Relaxed point defects in Ca5Zr3F22 (P21212)

Each is one defect in a periodic cell, named by the atoms that it adds and removes. Nearby atoms may have rearranged, and its site needn't be the most stable one. Unless it was free, the lattice is the bulk crystal's, which may come from another functional.

One interstitial Ga atom (Ca20F88GaZr12, charge +3), loosely relaxed in r2SCAN:
121
Lattice="-7.3871 0 -9.8927 -7.3871 0 9.8927 -7.3871 9.9925 0" pbc="T T T"
F -8.934 1.565 -9.188
F -9.512 4.812 -7.96
Zr -12.868 7.113 -7.648
Zr -9.33 2.83 -7.346
F -14.262 8.646 -7.11
F -7.813 1.47 -6.975
F -14.251 6.235 -6.254
F -11.587 6.47 -6.185
F -5.318 1.073 -6.049
F -10.689 3.309 -5.98
F -8.014 3.708 -5.992
F -16.799 8.787 -5.896
Ca -7.353 0.004 -5.286
F -13.123 3.976 -5.341
F -9.023 6.045 -5.243
F -9.341 1.105 -4.777
Zr -14.793 4.975 -4.612
F -12.678 8.958 -4.618
Ca -11.107 5.027 -4.504
Zr -7.4 5.007 -4.452
F -11.525 1.413 -3.862
F -13.19 6.113 -3.939
F -9.067 3.949 -3.776
F -4.265 1.363 -3.732
F -6.9 1.561 -3.613
F -15.19 8.513 -3.608
F -17.803 9.063 -3.582
F -10.416 9.15 -3.525
F -10.652 6.683 -3.051
F -14.116 3.868 -2.933
F -15.484 6.101 -2.901
F -8.051 6.149 -2.818
F -11.553 3.674 -2.693
F -6.726 3.937 -2.708
Zr -12.879 2.101 -2.502
Ca -12.81 7.93 -2.536
Ca -9.255 2.104 -2.428
Zr -16.632 7.909 -2.247
Zr -9.223 7.914 -2.188
Zr -5.562 2.149 -2.126
F -13.038 0.127 -1.969
F -5.745 0.099 -1.675
F -16.341 9.878 -1.583
F -11.25 1.633 -1.255
F -9.034 9.769 -1.279
F -3.776 1.558 -1.165
F -12.676 6.095 -1.192
F -14.812 7.865 -1.183
F -7.348 7.937 -1.211
F -18.328 8.436 -1.181
F -11.029 8.366 -1.2
F -7.337 1.941 -1.143
F -9.261 3.852 -1
F -5.375 6.096 -1.017
F -16.134 3.676 -0.79
Ca -14.714 5.514 -0.771
F -16.819 6.375 -0.787
F -13.307 3.383 -0.681
F -9.326 6.49 -0.681
F -5.478 3.476 -0.536
Ca -7.362 5.059 -0.536
Ca -11.043 4.943 -0.21
Ca -3.713 4.925 -0.069
Ga -14.851 2.482 -0.009
Ca -14.774 9.967 0.218
Ca -10.99 0.018 0.485
Ca -11.173 9.892 0.505
F -9.186 1.485 0.595
Ca -7.477 9.331 0.551
F -13.615 1.266 0.716
F -20.185 8.538 0.674
F -13.057 8.458 0.705
F -5.617 1.109 0.991
F -16.541 8.837 1.071
F -11.152 2.913 1.174
F -7.561 3.459 1.189
F -14.696 6.517 1.221
F -7.293 6.775 1.179
F -11.167 6.896 1.151
F -3.605 2.978 1.317
F -18.458 6.862 1.252
F -9.401 8.798 1.295
F -14.84 3.55 1.492
F -12.694 5.037 1.588
F -9.557 4.837 1.673
F -5.399 5.1 1.664
Zr -9.278 2.824 2.164
Zr -12.915 7.039 2.222
Ca -5.714 2.837 2.414
Ca -16.527 7.088 2.528
Ca -9.305 6.965 2.556
F -2.993 0.993 2.741
Ca -12.87 3.032 2.733
F -10.423 1.04 2.761
F -7.801 1.444 2.768
F -19.06 8.84 2.873
F -11.724 8.77 2.869
F -14.371 8.352 2.953
F -10.695 3.42 3.645
F -14.121 5.949 3.644
F -11.519 6.374 3.624
F -8.056 3.772 3.668
F -5.277 1.026 3.782
F -16.825 8.846 4
Zr -11.048 0.017 4.537
Ca -14.732 9.945 4.493
Zr -11.032 9.962 4.508
F -9.101 5.993 4.637
F -13.088 3.872 4.834
F -9.367 1.147 5.111
F -12.672 8.958 5.292
Ca -11.091 4.981 5.399
F -6.731 1.598 5.89
F -9.061 3.883 6.019
F -13.149 6.135 5.983
F -15.26 8.607 6.297
F -10.691 6.66 6.856
Ca -9.556 2.028 7.204
F -11.415 3.597 7.252
Ca -12.8 7.872 7.431
F -7.487 1.683 8.22

One interstitial Ga atom (Ca20F88GaZr12, charge +1), loosely relaxed in r2SCAN:
121
Lattice="-7.3871 0 -9.8927 -7.3871 0 9.8927 -7.3871 9.9925 0" pbc="T T T"
Ca -14.771 9.983 -9.626
Ga -11.09 5.007 -8.936
F -9.529 4.898 -7.648
F -12.623 5.093 -7.614
Zr -9.229 2.747 -7.482
Zr -12.932 7.246 -7.467
F -7.733 1.388 -7.062
F -14.427 8.61 -7.07
F -10.549 3.253 -5.959
F -7.956 3.643 -6.049
F -14.219 6.356 -6.04
F -11.629 6.752 -5.932
Ca -14.776 9.99 -5.295
F -13.139 3.906 -5.194
F -9.03 6.078 -5.201
F -9.404 1.049 -4.635
Zr -7.368 5.001 -4.551
F -12.76 8.944 -4.633
Zr -14.8 4.985 -4.546
Ca -11.084 4.993 -4.528
F -9.031 3.967 -3.816
F -13.14 6.017 -3.808
F -11.727 1.199 -3.69
F -6.916 1.484 -3.668
F -15.249 8.496 -3.671
F -10.435 8.786 -3.688
F -4.27 1.051 -3.603
F -17.89 8.937 -3.604
F -6.712 3.868 -2.896
F -15.46 6.113 -2.888
F -11.519 3.53 -2.795
F -14.19 3.851 -2.802
F -7.978 6.132 -2.808
F -10.644 6.455 -2.796
Ca -9.341 2.129 -2.458
Ca -12.812 7.857 -2.457
Zr -12.95 2.115 -2.172
Zr -5.565 2.059 -2.228
Zr -16.596 7.926 -2.227
Zr -9.208 7.868 -2.175
F -13.156 0.094 -1.64
F -5.757 0.07 -1.647
F -16.399 9.915 -1.649
F -9 9.888 -1.638
F -5.528 6.16 -1.254
F -11.201 1.546 -1.194
F -3.777 1.633 -1.222
F -7.345 1.956 -1.211
F -16.632 3.819 -1.234
F -14.814 8.027 -1.213
F -18.38 8.357 -1.219
F -10.954 8.438 -1.192
F -14.725 1.93 -1.122
F -7.429 8.049 -1.128
F -9.282 3.86 -1.02
F -12.873 6.125 -1.019
F -5.421 3.552 -0.815
F -16.741 6.435 -0.81
F -12.894 3.504 -0.621
Ca -14.779 4.96 -0.595
Ca -7.377 5.028 -0.593
F -9.262 6.48 -0.623
Ca -11.078 4.992 -0.248
Ca -14.77 9.988 0.185
Ca -3.696 0.042 0.549
F -9.156 1.465 0.617
F -12.995 8.52 0.612
Ca -18.459 9.945 0.552
F -1.807 1.529 0.723
F -20.344 8.447 0.725
F -12.978 1.106 1.045
F -5.634 1.15 1.022
F -16.521 8.834 1.019
F -9.18 8.874 1.045
F -11.036 3.021 1.123
F -7.476 3.45 1.145
F -14.675 6.539 1.14
F -11.118 6.962 1.125
F -15.016 3.516 1.294
F -7.136 6.467 1.3
F -3.727 2.928 1.528
F -9.474 4.898 1.649
F -18.424 7.065 1.56
F -12.681 5.089 1.655
Zr -9.246 2.864 2.124
Zr -12.909 7.124 2.122
Ca -12.997 2.885 2.401
Ca -9.16 7.098 2.406
Ca -5.796 2.802 2.573
Ca -16.348 7.185 2.572
F -10.398 1.086 2.8
F -7.801 1.48 2.835
F -14.353 8.517 2.826
F -11.755 8.903 2.795
F -2.961 0.963 2.862
F -19.204 9.034 2.863
F -10.614 3.422 3.566
F -7.957 3.831 3.62
F -14.209 6.165 3.617
F -11.547 6.571 3.57
F -5.346 1.059 3.912
F -16.813 8.926 3.911
F -12.68 1.199 3.976
F -9.476 8.794 3.974
F -13.089 3.996 4.521
F -9.081 5.99 4.53
Zr -11.075 0.026 4.572
Ca -14.773 9.99 4.561
Zr -11.084 9.961 4.569
Ca -11.086 4.994 5.042
F -9.403 1.09 5.229
F -12.754 8.894 5.222
F -9.083 3.896 5.944
F -13.085 6.091 5.935
F -6.964 1.476 6.284
F -15.196 8.508 6.28
F -11.568 3.424 6.724
F -10.604 6.566 6.73
Ca -9.202 2.006 7.374
Ca -12.948 7.978 7.366
Ca -11.077 4.989 8.228

One interstitial Ga atom (Ca20F88GaZr12, charge -1), loosely relaxed in r2SCAN:
121
Lattice="-7.3871 0 -9.8927 -7.3871 0 9.8927 -7.3871 9.9925 0" pbc="T T T"
Ca -7.396 0.061 -9.59
Zr -9.247 2.877 -7.776
Zr -12.905 7.079 -7.726
F -7.612 1.237 -7.445
F -14.384 8.417 -7.045
F -10.715 3.67 -6.35
F -11.515 6.533 -6.267
F -14.096 6.118 -6.208
F -5.331 1.114 -5.962
F -16.828 8.894 -5.972
Ca -14.748 9.883 -5.398
Ga -8.174 2.733 -5.291
F -13.109 3.898 -5.197
F -9.082 6.19 -5.125
Ca -11.12 5.049 -4.556
F -12.744 8.882 -4.647
Zr -14.759 4.98 -4.544
Zr -7.322 5.11 -4.547
F -9.451 0.918 -4.377
F -13.131 6.116 -3.886
F -9.22 3.972 -3.832
F -11.768 1.088 -3.652
F -15.288 8.445 -3.689
F -17.938 8.703 -3.686
F -10.453 8.764 -3.699
F -4.29 1.078 -3.647
F -6.892 1.271 -3.564
F -11.538 3.45 -2.876
F -6.754 3.836 -2.789
F -14.131 3.892 -2.804
F -15.405 6.079 -2.822
F -10.673 6.463 -2.781
F -7.991 6.095 -2.709
Ca -12.81 7.89 -2.414
Ca -9.35 2.098 -2.274
Zr -12.974 2.1 -2.179
Zr -5.56 2.089 -2.192
Zr -16.611 7.84 -2.207
Zr -9.196 7.856 -2.175
F -13.212 0.079 -1.68
F -8.989 9.893 -1.723
F -5.728 0.074 -1.574
F -16.427 9.857 -1.623
F -11.226 1.508 -1.18
F -3.807 1.584 -1.209
F -14.759 1.971 -1.168
F -16.706 3.881 -1.151
F -14.798 8.031 -1.215
F -18.381 8.387 -1.215
F -10.934 8.45 -1.185
F -7.349 1.92 -1.147
F -7.436 8.054 -1.127
F -9.329 3.869 -0.956
F -12.872 6.121 -1.03
F -5.47 6.151 -0.994
F -12.844 3.514 -0.656
F -5.473 3.506 -0.675
F -16.66 6.495 -0.65
Ca -14.803 4.996 -0.554
Ca -7.374 4.984 -0.586
F -9.296 6.482 -0.612
Ca -11.095 5.033 -0.161
Ca -14.763 9.924 0.282
Ca -3.707 0.031 0.57
F -1.864 1.449 0.571
F -12.949 8.475 0.604
Ca -18.436 9.901 0.567
F -9.173 1.449 0.653
F -20.404 8.507 0.672
F -12.874 1.136 0.937
F -5.642 1.106 1.103
F -14.853 3.408 1.126
F -16.543 8.788 1.077
F -9.176 8.864 1.061
F -3.73 2.965 1.179
F -11.017 3.061 1.189
F -7.488 3.425 1.191
F -7.275 6.501 1.203
F -14.648 6.556 1.242
F -18.504 6.979 1.163
F -11.106 6.969 1.186
F -16.906 4.904 1.44
F -5.283 5.075 1.65
F -9.463 4.903 1.714
F -12.686 5.125 1.697
Zr -9.226 2.864 2.194
Zr -12.901 7.163 2.216
Ca -12.983 2.869 2.373
Ca -9.164 7.101 2.446
Ca -5.59 2.898 2.49
Ca -16.551 6.985 2.493
F -14.32 8.686 2.695
F -10.436 1.073 2.817
F -19.16 8.895 2.828
F -11.721 8.921 2.807
F -3.042 1.104 2.916
F -7.825 1.478 2.882
F -15.431 4.454 3.323
F -11.454 6.571 3.633
F -10.522 3.425 3.686
F -7.945 3.832 3.655
F -14.091 6.53 3.812
F -5.351 1.096 3.939
F -16.826 8.864 3.879
F -12.984 4.181 4.372
Zr -18.464 9.963 4.547
F -9.002 6.07 4.63
Ca -14.786 9.958 4.557
Zr -11.11 9.961 4.581
F -9.421 1.033 5.244
F -12.777 8.877 5.202
Ca -11.043 5.003 5.289
F -9.008 3.867 5.955
F -12.985 6.04 6.103
F -6.97 1.517 6.248
F -15.195 8.45 6.267
F -11.539 3.453 6.937
F -10.588 6.381 7.078
Ca -9.313 2.08 7.417
Ca -12.894 7.882 7.449
Ca -11.08 4.967 9.642

One interstitial Ga atom (Ca20F88GaZr12, charge -3), loosely relaxed in r2SCAN:
121
Lattice="-7.3871 0 -9.8927 -7.3871 0 9.8927 -7.3871 9.9925 0" pbc="T T T"
Ca -7.378 0.046 -9.582
Zr -9.214 2.861 -7.871
Zr -12.915 7.088 -7.685
F -7.596 1.313 -7.437
F -14.338 8.46 -6.996
F -10.707 3.856 -6.571
F -14.177 6.118 -6.222
F -11.598 6.528 -6.198
F -16.742 9.09 -6.105
Ca -7.339 0.053 -5.402
Zr -10.958 0.214 -5.305
F -9.131 5.969 -5.292
Ga -9.415 2.513 -5.192
F -13.113 3.908 -5.247
Zr -7.533 4.836 -4.578
Zr -14.781 4.948 -4.551
F -12.699 8.959 -4.646
Ca -11.109 4.963 -4.504
F -9.139 0.573 -4.021
F -13.151 6.082 -3.911
F -17.877 8.566 -3.825
F -4.18 1.204 -3.686
F -6.689 1.45 -3.735
F -15.184 8.367 -3.731
F -10.435 8.907 -3.668
F -11.718 1.016 -3.451
F -9.172 4.524 -3.167
F -7.816 6.379 -2.862
F -10.701 6.621 -2.949
F -11.558 3.503 -2.76
F -6.813 3.804 -2.812
F -14.126 3.882 -2.813
F -15.423 6.041 -2.823
Ca -12.828 7.873 -2.492
Ca -9.405 2.256 -2.334
Zr -16.637 7.839 -2.316
Zr -5.554 2.094 -2.203
Zr -9.199 7.911 -2.214
Zr -12.96 2.081 -2.129
F -5.749 0.05 -1.699
F -9.032 9.914 -1.672
F -13.193 0.065 -1.575
F -16.506 9.781 -1.525
F -7.387 1.852 -1.251
F -14.798 8.01 -1.276
F -18.464 8.332 -1.337
F -3.832 1.541 -1.206
F -14.769 1.941 -1.188
F -16.687 3.913 -1.19
F -10.962 8.418 -1.193
F -11.205 1.574 -1.098
F -12.838 6.113 -1.071
F -7.467 8.096 -1.105
F -5.508 6.159 -1.047
F -5.552 3.524 -0.69
F -9.323 3.779 -0.667
F -9.327 6.419 -0.75
F -16.685 6.561 -0.687
F -12.871 3.525 -0.619
Ca -7.406 5.024 -0.592
Ca -14.818 5.055 -0.563
Ca -11.119 5.017 -0.095
Ca -14.794 9.903 0.181
F -1.84 1.411 0.495
Ca -18.438 9.854 0.458
F -12.985 8.483 0.642
Ca -11.102 9.959 0.566
F -9.156 1.436 0.666
F -20.395 8.486 0.696
F -12.855 1.107 0.967
F -5.674 1.127 0.954
F -3.664 3.105 0.979
F -14.834 3.366 0.976
F -9.157 8.823 1.037
F -16.542 8.799 1.093
F -7.46 3.47 1.224
F -7.311 6.547 1.217
F -14.609 6.591 1.212
F -18.497 6.965 1.199
F -11.109 6.976 1.208
F -11.061 3.06 1.253
F -16.774 4.959 1.37
F -5.314 5.106 1.621
F -12.683 5.129 1.748
F -9.48 4.939 1.776
Zr -9.223 2.875 2.166
Zr -12.899 7.181 2.293
Ca -13.096 2.881 2.387
Ca -5.459 2.865 2.394
F -3.321 1.157 2.519
Ca -16.507 6.998 2.458
Ca -9.179 7.148 2.531
F -10.365 1.062 2.809
F -7.796 1.498 2.84
F -14.36 8.614 2.782
F -19.114 8.886 2.828
F -11.741 8.893 2.836
F -15.217 4.194 3.223
F -10.549 3.408 3.689
F -7.995 3.813 3.681
F -11.47 6.51 3.665
F -14.142 6.36 3.785
F -12.659 1.123 3.865
F -16.817 8.822 3.916
F -5.36 1.197 3.971
Zr -11.027 0.015 4.524
Ca -7.314 0.048 4.541
F -13.162 3.835 4.581
F -9.046 6.052 4.669
F -9.348 1.069 5.205
Ca -11.125 4.932 5.296
F -12.797 8.992 5.266
F -9.032 3.837 5.963
F -13.063 5.891 6.003
F -6.916 1.53 6.267
F -15.235 8.664 6.276
F -11.53 3.513 7.054
F -10.607 6.299 7.07
Ca -12.998 7.831 7.287
Ca -9.332 2.075 7.434
Ca -11.07 5.032 9.576

One interstitial Ga atom (Ca20F88GaZr12, charge -2, atomic moments summing to 0.7 μB), loosely relaxed in r2SCAN:
121
Lattice="-7.3871 0 -9.8927 -7.3871 0 9.8927 -7.3871 9.9925 0" pbc="T T T"
Ca -7.392 0.034 -9.651
Zr -9.264 2.893 -7.852
Zr -12.92 7.101 -7.723
F -7.673 1.41 -7.227
F -14.335 8.47 -7.028
F -10.777 3.859 -6.526
F -14.184 6.133 -6.236
F -11.605 6.569 -6.228
F -16.722 9.045 -6.094
F -13.138 3.931 -5.25
F -9.122 6.009 -5.327
Ca -14.657 9.93 -5.348
Ga -9.21 2.499 -5.162
Zr -7.484 4.9 -4.566
Zr -14.802 4.97 -4.554
Ca -11.168 5.06 -4.555
F -12.659 8.921 -4.625
F -9.15 0.573 -4.124
F -13.178 6.115 -3.909
F -17.866 8.546 -3.808
F -4.177 1.197 -3.675
F -6.711 1.403 -3.687
F -15.174 8.362 -3.694
F -10.387 8.915 -3.671
F -11.635 1.051 -3.505
F -9.278 4.397 -3.415
F -11.562 3.473 -2.877
F -10.713 6.622 -2.938
F -6.843 3.809 -2.784
F -14.14 3.89 -2.833
F -15.443 6.044 -2.811
F -7.912 6.276 -2.839
Ca -12.825 7.878 -2.443
Zr -16.63 7.832 -2.268
Zr -12.951 2.092 -2.183
Ca -9.364 2.148 -2.236
Zr -5.543 2.104 -2.192
Zr -9.194 7.899 -2.21
F -5.719 0.063 -1.658
F -8.991 9.914 -1.678
F -13.191 0.073 -1.636
F -16.458 9.821 -1.582
F -18.425 8.382 -1.297
F -3.808 1.567 -1.198
F -7.352 1.86 -1.196
F -14.758 1.954 -1.223
F -16.698 3.896 -1.165
F -14.802 8.024 -1.239
F -10.943 8.443 -1.192
F -11.231 1.565 -1.099
F -12.842 6.117 -1.051
F -7.447 8.063 -1.128
F -5.506 6.168 -1.039
F -9.329 3.815 -0.776
F -12.858 3.525 -0.672
F -5.536 3.53 -0.68
F -9.336 6.432 -0.732
F -16.673 6.543 -0.658
Ca -14.806 5.022 -0.574
Ca -7.395 5.025 -0.579
Ca -11.118 5.013 -0.1
Ca -14.776 9.922 0.217
F -1.807 1.435 0.522
Ca -18.466 9.899 0.529
F -9.174 1.464 0.638
F -12.975 8.488 0.648
Ca -11.091 9.983 0.574
F -20.398 8.502 0.665
F -12.938 1.109 1.012
F -5.65 1.128 1.007
F -3.7 3.073 1.021
F -14.861 3.365 1.003
F -9.152 8.831 1.022
F -16.549 8.829 1.077
F -11.073 3.048 1.243
F -7.49 3.465 1.209
F -14.624 6.575 1.205
F -7.318 6.557 1.199
F -18.504 6.976 1.177
F -11.108 6.965 1.205
F -16.822 4.949 1.399
F -5.33 5.113 1.606
F -9.487 4.925 1.748
F -12.695 5.109 1.721
Zr -9.242 2.872 2.18
Zr -12.902 7.153 2.262
Ca -13.117 2.881 2.43
Ca -5.532 2.894 2.418
Ca -16.522 7.023 2.437
Ca -9.174 7.139 2.498
F -3.183 1.097 2.578
F -10.378 1.069 2.8
F -7.801 1.49 2.827
F -14.351 8.586 2.795
F -19.119 8.907 2.815
F -11.731 8.881 2.842
F -15.285 4.135 3.277
F -10.563 3.421 3.69
F -8.005 3.816 3.676
F -11.492 6.505 3.661
F -14.125 6.312 3.755
F -12.662 1.105 3.897
F -5.327 1.184 3.94
F -16.81 8.84 3.899
Zr -11.013 0.015 4.529
Ca -7.318 0.032 4.533
Zr -3.602 0.101 4.561
F -13.137 3.869 4.586
F -9.057 6.073 4.661
F -9.34 1.082 5.193
Ca -11.124 4.957 5.309
F -12.764 9.017 5.27
F -9.049 3.857 5.962
F -13.078 5.931 6.024
F -6.88 1.534 6.213
F -15.191 8.593 6.268
F -11.542 3.524 7.046
F -10.633 6.311 7.12
Ca -12.951 7.851 7.325
Ca -9.33 2.082 7.419
Ca -11.08 5.029 9.568

One interstitial Ga atom (Ca20F88GaZr12, atomic moments summing to 0.7 μB), loosely relaxed in r2SCAN:
121
Lattice="-7.3871 0 -9.8927 -7.3871 0 9.8927 -7.3871 9.9925 0" pbc="T T T"
Ca -7.401 0.048 -9.609
Zr -9.231 2.895 -7.753
Zr -12.898 7.063 -7.735
F -7.662 1.311 -7.359
F -14.384 8.417 -7.082
F -10.372 1.142 -6.921
F -10.59 3.625 -6.269
F -11.501 6.492 -6.283
F -14.093 6.13 -6.21
F -5.34 1.085 -5.973
F -16.813 8.904 -5.956
Ca -14.702 9.795 -5.395
F -13.094 3.904 -5.224
Ga -8.186 2.597 -5.148
F -9.075 6.181 -5.122
Zr -14.758 4.981 -4.556
Zr -7.328 5.139 -4.563
F -12.723 8.859 -4.643
Ca -11.111 5.036 -4.535
F -9.441 0.98 -4.381
F -13.125 6.103 -3.888
F -9.154 3.938 -3.812
F -4.303 1.095 -3.664
F -15.265 8.44 -3.669
F -17.914 8.738 -3.677
F -10.437 8.789 -3.698
F -11.762 1.092 -3.647
F -6.908 1.353 -3.645
F -11.512 3.437 -2.851
F -6.721 3.839 -2.877
F -14.124 3.886 -2.822
F -15.407 6.074 -2.825
F -10.664 6.472 -2.797
F -7.983 6.089 -2.733
Ca -12.822 7.878 -2.412
Zr -12.991 2.101 -2.183
Ca -9.414 2.082 -2.173
Zr -5.546 2.103 -2.203
Zr -16.611 7.836 -2.196
Zr -9.198 7.868 -2.179
F -13.237 0.081 -1.684
F -8.994 9.9 -1.7
F -5.756 0.087 -1.63
F -16.415 9.857 -1.626
F -3.808 1.582 -1.207
F -7.35 1.945 -1.192
F -14.771 1.973 -1.167
F -14.803 8.023 -1.199
F -18.374 8.394 -1.206
F -10.946 8.454 -1.196
F -11.279 1.487 -1.137
F -16.708 3.867 -1.126
F -7.437 8.047 -1.133
F -12.87 6.122 -1.024
F -5.471 6.146 -1.016
F -9.331 3.891 -0.949
F -12.861 3.515 -0.658
F -5.473 3.514 -0.693
Ca -14.799 4.997 -0.568
Ca -7.38 5.004 -0.58
F -16.664 6.482 -0.648
F -9.3 6.491 -0.623
Ca -11.102 5.038 -0.158
Ca -14.766 9.935 0.27
Ca -3.703 0.019 0.55
F -9.182 1.465 0.62
F -1.862 1.476 0.609
F -12.949 8.488 0.596
Ca -18.459 9.894 0.597
F -20.399 8.491 0.662
F -12.917 1.114 0.992
F -5.63 1.116 1.067
F -14.865 3.414 1.125
F -16.545 8.802 1.073
F -9.177 8.876 1.062
F -3.708 2.98 1.226
F -11.03 3.055 1.173
F -7.504 3.425 1.172
F -7.276 6.494 1.2
F -14.647 6.555 1.241
F -18.499 6.964 1.151
F -11.106 6.978 1.181
F -16.905 4.888 1.461
F -5.287 5.059 1.639
F -9.47 4.904 1.71
F -12.683 5.128 1.714
Zr -9.24 2.865 2.182
Zr -12.899 7.171 2.203
Ca -12.98 2.875 2.382
Ca -9.165 7.103 2.439
Ca -5.641 2.884 2.473
Ca -16.554 7.006 2.476
F -14.31 8.677 2.703
F -10.441 1.074 2.803
F -19.149 8.869 2.832
F -11.7 8.939 2.796
F -7.824 1.474 2.851
F -15.401 4.41 3.346
F -7.951 3.822 3.647
F -11.478 6.577 3.637
F -10.563 3.436 3.662
F -14.106 6.506 3.803
F -5.34 1.099 3.925
F -16.817 8.867 3.876
F -13.046 4.106 4.45
Zr -18.455 9.965 4.542
F -9.003 6.072 4.62
Ca -14.784 9.965 4.551
Zr -11.111 9.957 4.582
F -9.423 1.05 5.229
F -12.77 8.878 5.198
Ca -11.048 5.004 5.287
F -9.012 3.875 5.948
F -13.015 6.079 6.062
F -6.974 1.517 6.24
F -15.197 8.448 6.259
F -11.514 3.462 6.949
F -10.603 6.4 7.065
Ca -9.313 2.089 7.405
Ca -12.886 7.897 7.46
Ca -11.082 4.975 9.628

One interstitial Ga atom (Ca20F88GaZr12, charge +2, atomic moments summing to 0.8 μB), loosely relaxed in r2SCAN:
121
Lattice="-7.3871 0 -9.8927 -7.3871 0 9.8927 -7.3871 9.9925 0" pbc="T T T"
Ca -14.772 9.987 -9.657
Ga -11.08 4.996 -8.9
Zr -9.198 2.73 -7.512
Zr -12.962 7.258 -7.508
F -7.761 1.374 -7.033
F -14.4 8.615 -7.035
F -10.583 3.388 -6.112
F -7.978 3.707 -6.114
F -14.187 6.282 -6.113
F -11.582 6.605 -6.104
F -5.315 1.138 -5.945
F -16.844 8.85 -5.947
Ca -14.774 9.99 -5.254
F -13.135 3.929 -5.22
F -9.028 6.059 -5.219
F -9.424 1.108 -4.679
F -12.737 8.879 -4.68
Zr -14.802 4.991 -4.536
Ca -11.082 4.993 -4.515
Zr -7.362 4.996 -4.536
F -9.016 3.934 -3.847
F -13.149 6.053 -3.845
F -11.727 1.194 -3.685
F -10.434 8.792 -3.685
F -4.34 1.027 -3.613
F -6.955 1.503 -3.625
F -15.207 8.481 -3.626
F -17.821 8.96 -3.613
F -11.52 3.529 -2.81
F -14.187 3.868 -2.803
F -6.706 3.88 -2.839
F -15.46 6.104 -2.837
F -7.976 6.116 -2.803
F -10.641 6.457 -2.809
Ca -9.317 2.125 -2.445
Ca -12.84 7.862 -2.445
Zr -12.948 2.121 -2.173
Zr -5.566 2.059 -2.201
Zr -16.595 7.928 -2.201
Zr -9.21 7.865 -2.174
F -13.165 0.1 -1.638
F -5.795 0.067 -1.633
F -16.362 9.919 -1.634
F -8.992 9.884 -1.638
F -11.194 1.555 -1.202
F -3.783 1.596 -1.227
F -18.374 8.394 -1.224
F -10.964 8.432 -1.202
F -14.733 1.957 -1.124
F -7.314 1.996 -1.148
F -16.71 3.809 -1.087
F -5.444 6.176 -1.087
F -14.845 7.989 -1.15
F -7.424 8.027 -1.126
F -9.282 3.864 -1.021
F -12.875 6.123 -1.021
F -5.336 3.588 -0.775
F -16.825 6.399 -0.772
F -12.887 3.51 -0.625
Ca -14.773 4.962 -0.586
Ca -7.385 5.026 -0.586
F -9.271 6.478 -0.624
Ca -11.079 4.994 -0.237
Ca -14.772 9.989 0.226
Ca -11.073 0.008 0.543
Ca -11.085 9.979 0.541
F -9.148 1.47 0.628
F -13.009 8.516 0.626
F -1.821 1.51 0.72
F -20.336 8.474 0.72
F -5.595 1.16 1.026
F -16.563 8.827 1.026
F -9.163 8.872 1.05
F -12.995 1.113 1.051
F -11.029 3.01 1.123
F -11.129 6.976 1.125
F -7.473 3.464 1.18
F -14.684 6.524 1.178
F -14.985 3.471 1.278
F -7.172 6.515 1.278
F -3.69 3.083 1.365
F -18.467 6.906 1.374
F -9.48 4.897 1.675
F -12.678 5.091 1.676
F -16.887 4.938 2.021
F -5.269 5.051 2.027
Zr -9.247 2.863 2.142
Zr -12.911 7.125 2.141
Ca -12.968 2.882 2.414
Ca -9.189 7.104 2.414
Ca -5.785 2.771 2.582
Ca -16.37 7.216 2.582
F -3.05 1.05 2.835
F -10.406 1.078 2.806
F -7.795 1.47 2.836
F -14.363 8.52 2.833
F -19.112 8.941 2.835
F -11.753 8.911 2.804
F -10.642 3.409 3.571
F -11.52 6.581 3.574
F -7.993 3.802 3.676
F -14.171 6.188 3.674
F -5.367 1.052 3.939
F -16.793 8.935 3.938
Zr -11.074 0.02 4.575
F -13.108 3.965 4.554
F -9.056 6.023 4.557
Ca -14.773 9.99 4.591
Zr -11.086 9.967 4.574
Ca -11.082 4.994 5.03
F -9.432 1.106 5.256
F -12.727 8.88 5.255
F -9.107 3.943 6.013
F -13.057 6.044 6.011
F -6.972 1.496 6.289
F -15.188 8.488 6.287
F -11.562 3.401 6.727
F -10.604 6.587 6.731
Ca -9.207 2.017 7.403
Ca -12.947 7.967 7.402
Ca -11.077 4.99 8.172
